Relaxed structures: Ti3PtSe6

One point defect at a time was put into Ti3PtSe6: Ti vacancy (site 2 of 2); Se vacancy; Pt-on-Se antisite. The perfect cell has 30 atoms. Its lattice was held, and the atoms relaxed.

Ti3PtSe6 (R-3), relaxed in r2SCAN:
{"group": "R-3", "cell": {"a": 6.205, "c": 18.339}, "sites": [["Pt", "3a", 0, 0, 0], ["Se", "18f", 0.0001, 0.3398, 0.9167], ["Ti", "3b", 0, 0, 0.5], ["Ti", "6c", 0, 0, 0.166]]}

Ti3PtSe6 (R-3), relaxed in PBEsol:
{"group": "R-3", "cell": {"a": 6.077, "c": 18.146}, "sites": [["Pt", "3a", 0, 0, 0], ["Se", "18f", 0.0015, 0.6552, 0.9188], ["Ti", "3b", 0, 0, 0.5], ["Ti", "6c", 0, 0, 0.1648]]}

A neutral Ti vacancy (site 2 of 2) in Ti3PtSe6 (R-3), 30-atom cell, relaxed in r2SCAN:
29
Lattice="-6.2049 0 0 -3.1025 5.3736 0 0 0 -18.3389" pbc="T T T"
Se -7.241 1.801 -16.895
Se -4.144 3.576 -16.895
Se -7.23 5.37 -16.895
Ti -3.102 1.791 -15.358
Ti -6.205 3.582 -15.363
Ti 0 0 -15.346
Se -5.196 1.801 -13.819
Se -8.252 3.6 -13.819
Se -5.167 5.346 -13.819
Pt -3.102 1.791 -12.254
Se -7.221 1.784 -10.659
Se -4.139 3.602 -10.659
Se -7.255 5.362 -10.659
Ti 0 0 -9.134
Ti -3.102 1.791 -9.124
Ti -6.205 3.582 -9.139
Se -2.055 0.007 -7.579
Se -5.171 1.776 -7.579
Se -2.081 3.59 -7.579
Pt -6.205 3.582 -5.973
Se -7.181 1.753 -4.494
Se -4.133 3.652 -4.494
Se -7.301 5.342 -4.494
Ti -6.205 3.582 -3.061
Ti -3.102 1.791 -3.017
Se -2.141 0.024 -1.522
Se -5.114 1.842 -1.522
Se -2.053 3.508 -1.522
Pt 0 0 -0.21

A neutral Ti vacancy (site 2 of 2) in Ti3PtSe6 (R-3), 30-atom cell, relaxed in PBEsol:
29
Lattice="-6.0767 0 0 -3.0384 5.2626 0 0 0 -18.1458" pbc="T T T"
Se -3.989 0.003 -16.765
Se -1.046 1.807 -16.765
Se -4.08 3.453 -16.765
Ti 0 0 -15.223
Ti -3.038 1.754 -15.174
Ti -6.077 3.508 -15.199
Se -5.124 1.75 -13.639
Se -8.076 3.563 -13.639
Se -5.03 5.213 -13.639
Pt -3.038 1.754 -12.125
Se -7.038 1.758 -10.584
Se -4.08 3.551 -10.584
Se -7.112 5.216 -10.584
Ti -3.038 1.754 -9.053
Ti 0 0 -9.037
Ti -6.077 3.508 -9.006
Se -1.999 0.049 -7.455
Se -5.035 1.707 -7.455
Se -2.081 3.507 -7.455
Pt -6.077 3.508 -5.936
Se -7.023 1.658 -4.466
Se -4.001 3.614 -4.466
Se -7.206 5.253 -4.466
Ti -3.038 1.754 -3.003
Ti -6.077 3.508 -3.047
Se -2.113 0.014 -1.482
Se -5.008 1.823 -1.482
Se -1.994 3.425 -1.482
Pt 0 0 -0.149

A neutral Se vacancy in Ti3PtSe6 (R-3), 30-atom cell, relaxed in r2SCAN:
29
Lattice="-6.2049 0 0 -3.1025 5.3736 0 0 0 -18.3389" pbc="T T T"
Pt -3.155 5.345 -18.331
Se -4.179 0.003 -16.785
Se -1.141 1.824 -16.792
Se -4.229 3.55 -16.787
Ti -0.082 0.016 -15.284
Ti -6.279 3.577 -15.276
Ti -3.197 1.796 -15.236
Se -5.329 1.797 -13.752
Se -2.107 3.606 -13.711
Se -5.216 5.368 -13.715
Pt -3.115 1.818 -12.199
Se -4.032 3.687 -10.764
Se -7.131 5.366 -10.749
Ti -3.252 1.838 -9.179
Ti -5.91 3.895 -9.099
Ti -9.079 5.226 -9.14
Se -8.122 3.524 -7.752
Se -1.875 0.213 -7.691
Se -5.163 1.82 -7.713
Pt -6.21 3.501 -6.082
Se -1.081 1.687 -4.557
Se -4.106 3.536 -4.596
Se -7.279 5.363 -4.604
Ti -6.234 3.53 -3.08
Ti -3.126 1.744 -3.044
Ti -3.121 5.322 -3.027
Se -5.182 1.781 -1.523
Se -2.07 3.501 -1.524
Se -5.24 5.318 -1.527

A neutral Se vacancy in Ti3PtSe6 (R-3), 30-atom cell, relaxed in PBEsol:
29
Lattice="-6.0767 0 0 -3.0384 5.2626 0 0 0 -18.1458" pbc="T T T"
Pt -3.066 5.256 -18.136
Se -4.02 0.009 -16.651
Se -1.102 1.805 -16.65
Se -4.119 3.436 -16.652
Ti -3.096 1.751 -15.054
Ti -6.113 3.507 -15.113
Ti -3.079 5.254 -15.145
Se -5.216 1.741 -13.575
Se -8.093 3.555 -13.525
Se -5.047 5.218 -13.528
Pt -3.06 1.754 -12.099
Se -4.013 3.586 -10.688
Se -7.047 5.195 -10.678
Ti -3.212 1.751 -9.093
Ti -8.963 5.114 -9.053
Ti -5.864 3.736 -9.015
Se -1.902 0.154 -7.559
Se -5.071 1.721 -7.577
Se -8.042 3.431 -7.629
Pt -6.081 3.485 -6.029
Se -4.103 0.058 -4.588
Se -1.054 1.671 -4.551
Se -3.975 3.512 -4.585
Ti -6.085 3.5 -3.061
Ti -3.053 1.748 -3.013
Ti -3.043 5.252 -2.978
Se -5.049 1.816 -1.468
Se -1.991 3.443 -1.468
Se -5.15 5.243 -1.472

A neutral Pt-on-Se antisite in Ti3PtSe6 (R-3), 30-atom cell, relaxed in r2SCAN:
30
Lattice="-6.2049 0 0 -3.1025 5.3736 0 0 0 -18.3389" pbc="T T T"
Pt -0.044 0.002 -18.327
Se -4.176 0.01 -16.788
Se -1.141 1.826 -16.792
Se -4.228 3.544 -16.79
Ti -0.082 0.003 -15.29
Ti -6.278 3.576 -15.285
Ti -3.194 1.796 -15.242
Se -5.345 1.791 -13.718
Se -2.106 3.62 -13.726
Se -5.214 5.339 -13.726
Pt -3.117 1.794 -12.259
Pt -7.127 1.774 -10.681
Se -4.077 3.61 -10.715
Se -7.185 5.337 -10.722
Ti -6.114 0.048 -9.167
Ti -3.013 1.778 -9.225
Ti -6.14 3.482 -9.187
Se -1.979 0.006 -7.693
Se -8.221 3.581 -7.68
Se -5.036 1.751 -7.63
Pt -6.172 3.591 -6.109
Se -4.148 0.045 -4.582
Se -1.048 1.77 -4.591
Se -4.084 3.598 -4.586
Ti -3.106 1.804 -3.052
Ti -6.206 3.584 -3.07
Ti -6.2 0.017 -3.041
Se -2.109 0.008 -1.53
Se -5.156 1.839 -1.523
Se -8.258 3.561 -1.524

A neutral Pt-on-Se antisite in Ti3PtSe6 (R-3), 30-atom cell, relaxed in PBEsol:
30
Lattice="-6.0767 0 0 -3.0384 5.2626 0 0 0 -18.1458" pbc="T T T"
Pt -0.033 0 -18.131
Se -4.134 3.434 -16.65
Se -4.036 0.015 -16.647
Se -1.124 1.808 -16.648
Ti -3.112 1.753 -15.057
Ti -6.132 3.503 -15.121
Ti -3.104 5.255 -15.146
Se -5.264 1.744 -13.519
Se -8.11 3.58 -13.537
Se -5.066 5.193 -13.535
Pt -3.068 1.756 -12.146
Se -4.035 3.573 -10.651
Se -7.062 5.194 -10.654
Pt -6.943 1.764 -10.604
Ti -2.982 1.755 -9.164
Ti -5.998 0.027 -9.074
Ti -6.009 3.456 -9.054
Se -1.943 0.056 -7.573
Se -2.026 3.505 -7.565
Se -4.928 1.699 -7.519
Pt -6.05 3.515 -6.051
Se -4.088 0.062 -4.575
Se -1.039 1.694 -4.582
Se -3.967 3.524 -4.577
Ti -6.076 3.505 -3.057
Ti -6.077 0.01 -2.988
Ti -3.041 1.76 -3.02
Se -5.039 1.824 -1.469
Se -8.064 3.457 -1.47
Se -5.14 5.256 -1.474
